Relaxed surfaces of MnGeO3 (R-3)

Miller indices refer to the conventional cell with roughly a = 5.0 Å, c = 14.3 Å. A slab's termination, or an adsorbate's site, needn't be the most stable one. Unless it was free, the lattice is the bulk crystal's, which may come from another functional.

A (0001) slab with OH added as an adsorbate (4 Ge, 1 H, 4 Mn and 13 O atoms, net moment 1 μB), relaxed in r2SCAN+U with the first 6 atoms held:
22
Lattice="5.0207 0 0 -2.5103 4.348 0 0 0 23.0012" pbc="T T F"
Mn 0.001 0 6.282
O 1.918 0.02 6.765
O 4.045 1.652 6.763
O 1.573 2.677 6.765
Ge 0.002 2.899 7.738
Ge 2.513 1.45 7.88
O 0.903 1.648 8.888
O -1.535 2.743 8.889
O 0.638 4.309 8.885
Mn 0.002 0.002 9.809
Mn 0 2.887 10.689
O 1.521 0.167 11.576
O 4.109 1.21 11.575
O 1.892 2.918 11.608
Ge 2.515 1.427 12.576
Ge 2.511 4.333 12.738
O 3.393 0.142 13.676
O 0.927 1.298 13.691
O 3.265 2.864 13.656
Mn 0.018 2.882 14.451
O 0.883 2.897 16.026
H 1.49 2.161 16.165

A (0001) slab with O added as an adsorbate (4 Ge, 4 Mn and 13 O atoms), relaxed in r2SCAN+U with the first 6 atoms held:
21
Lattice="5.0207 0 0 -2.5103 4.348 0 0 0 23.0012" pbc="T T F"
Mn 0.001 0 6.282
O 1.918 0.02 6.765
O 4.045 1.652 6.763
O 1.573 2.677 6.765
Ge 0.002 2.899 7.738
Ge 2.513 1.45 7.88
O 0.904 1.649 8.89
O -1.532 2.741 8.89
O 0.639 4.311 8.88
Mn 2.508 4.347 9.805
Mn 0.009 2.878 10.694
O 1.579 0.188 11.565
O 4.123 1.212 11.621
O 1.918 2.964 11.569
Ge 2.508 1.508 12.58
Ge -2.403 4.342 12.731
O 3.443 0.119 13.664
O 0.984 1.289 13.686
O 3.2 2.862 13.674
Mn -0.048 2.742 14.673
O 3.429 0.121 15.14

A (0001) slab with O added as an adsorbate (4 Ge, 4 Mn and 13 O atoms, net moment 2 μB), relaxed in r2SCAN+U with the first 6 atoms held:
21
Lattice="5.0207 0 0 -2.5103 4.348 0 0 0 23.0012" pbc="T T F"
Mn 0.001 0 6.282
O 1.918 0.02 6.765
O 4.045 1.652 6.763
O 1.573 2.677 6.765
Ge 0.002 2.899 7.738
Ge 2.513 1.45 7.88
O 0.904 1.649 8.888
O -1.534 2.744 8.888
O 0.636 4.309 8.886
Mn 0.002 0.001 9.806
Mn 0.002 2.896 10.692
O 1.519 0.178 11.584
O 4.103 1.22 11.572
O 1.909 2.93 11.589
Ge 2.514 1.439 12.575
Ge 2.505 4.345 12.732
O 3.392 0.123 13.659
O 0.902 1.369 13.659
O 3.249 2.876 13.661
Mn -0.009 2.886 14.464
O 0.222 3.273 16.017

A (0001) slab with O2H added as an adsorbate (4 Ge, 1 H, 4 Mn and 14 O atoms, net moment 1 μB), relaxed in r2SCAN+U with the first 6 atoms held:
23
Lattice="5.0207 0 0 -2.5103 4.348 0 0 0 23.0012" pbc="T T F"
Mn 0.001 0 6.282
O 1.918 0.02 6.765
O 4.045 1.652 6.763
O 1.573 2.677 6.765
Ge 0.002 2.899 7.738
Ge 2.513 1.45 7.88
O 0.903 1.644 8.885
O -1.535 2.745 8.89
O 0.638 4.31 8.887
Mn 0.002 0.001 9.819
Mn 0.003 2.894 10.678
O 1.531 0.156 11.614
O 4.143 1.229 11.595
O 1.884 2.905 11.591
Ge 2.535 1.427 12.588
Ge 2.507 4.309 12.75
O 3.434 0.165 13.684
O 3.133 2.843 13.695
O 0.982 1.22 13.79
Mn -0.019 2.884 14.434
H 1.523 0.851 15.153
O 1.789 0.705 16.16
O -0.298 3.806 16.286

A (0001) slab with O2H added as an adsorbate (4 Ge, 1 H, 4 Mn and 14 O atoms, net moment 1 μB), relaxed in r2SCAN+U with the first 6 atoms held:
23
Lattice="5.0207 0 0 -2.5103 4.348 0 0 0 23.0012" pbc="T T F"
Mn 0.001 0 6.282
O 1.918 0.02 6.765
O 4.045 1.652 6.763
O 1.573 2.677 6.765
Ge 0.002 2.899 7.738
Ge 2.513 1.45 7.88
O 0.903 1.645 8.886
O -1.537 2.745 8.886
O 0.636 4.308 8.887
Mn 0.002 0.001 9.813
Mn 0.01 2.9 10.689
O 1.536 0.173 11.602
O 4.112 1.229 11.567
O 1.914 2.935 11.594
Ge 2.526 1.441 12.588
Ge 5.016 0.006 12.731
O 3.428 0.159 13.691
O 0.905 1.372 13.664
O 3.213 2.877 13.685
Mn -0.044 2.856 14.48
O -0.491 3.672 16.106
H 1.405 3.844 16.325
O 0.788 3.091 16.387

A (0001) slab with O2H added as an adsorbate (4 Ge, 1 H, 4 Mn and 14 O atoms, net moment 1 μB), relaxed in r2SCAN+U with the first 6 atoms held:
23
Lattice="5.0207 0 0 -2.5103 4.348 0 0 0 23.0012" pbc="T T F"
Mn 0.001 0 6.282
O 1.918 0.02 6.765
O 4.045 1.652 6.763
O 1.573 2.677 6.765
Ge 0.002 2.899 7.738
Ge 2.513 1.45 7.88
O 0.903 1.644 8.886
O -1.534 2.745 8.89
O 0.639 4.311 8.886
Mn 0.002 0 9.819
Mn -0.001 2.881 10.675
O 1.53 0.139 11.618
O 4.139 1.217 11.597
O 1.877 2.887 11.596
Ge 2.533 1.412 12.601
Ge 2.502 4.292 12.748
O 3.439 0.164 13.694
O 3.118 2.833 13.706
O 0.98 1.195 13.79
Mn -0.012 2.869 14.397
H 1.387 0.786 15.164
O 1.543 0.626 16.195
O -0.419 3.786 16.348

A (0001) slab with O2H added as an adsorbate (4 Ge, 1 H, 4 Mn and 14 O atoms, net moment 1 μB), relaxed in r2SCAN+U with the first 6 atoms held:
23
Lattice="5.0207 0 0 -2.5103 4.348 0 0 0 23.0012" pbc="T T F"
Mn 0.001 0 6.282
O 1.918 0.02 6.765
O 4.045 1.652 6.763
O 1.573 2.677 6.765
Ge 0.002 2.899 7.738
Ge 2.513 1.45 7.88
O 0.905 1.648 8.889
O -1.535 2.745 8.886
O 0.638 4.309 8.885
Mn 0.002 0 9.807
Mn 0.009 2.897 10.689
O 1.535 0.168 11.601
O 4.111 1.226 11.565
O 1.911 2.932 11.594
Ge 2.524 1.439 12.584
Ge 5.018 0.003 12.728
O 3.428 0.156 13.69
O 0.907 1.365 13.664
O 3.211 2.872 13.683
Mn -0.045 2.852 14.473
O -0.509 3.67 16.086
H 1.369 3.966 16.273
O 0.804 3.178 16.372

A (0001) slab (4 Ge, 4 Mn and 12 O atoms), relaxed in r2SCAN+U with the first 6 atoms held:
20
Lattice="5.0207 0 0 -2.5103 4.348 0 0 0 23.0012" pbc="T T F"
Mn 0.001 0 6.282
O 1.918 0.02 6.765
O 4.045 1.652 6.763
O 1.573 2.677 6.765
Ge 0.002 2.899 7.738
Ge 2.513 1.45 7.88
O 0.902 1.643 8.887
O -1.537 2.748 8.887
O 0.642 4.311 8.885
Mn 0.003 0.001 9.832
Mn 0.002 2.897 10.666
O 1.542 0.151 11.609
O 4.123 1.254 11.609
O 1.873 2.935 11.611
Ge 2.512 1.448 12.616
Ge -2.508 4.346 12.759
O 3.453 0.221 13.731
O 0.98 1.246 13.733
O 3.107 2.878 13.731
Mn 0.003 2.898 14.216
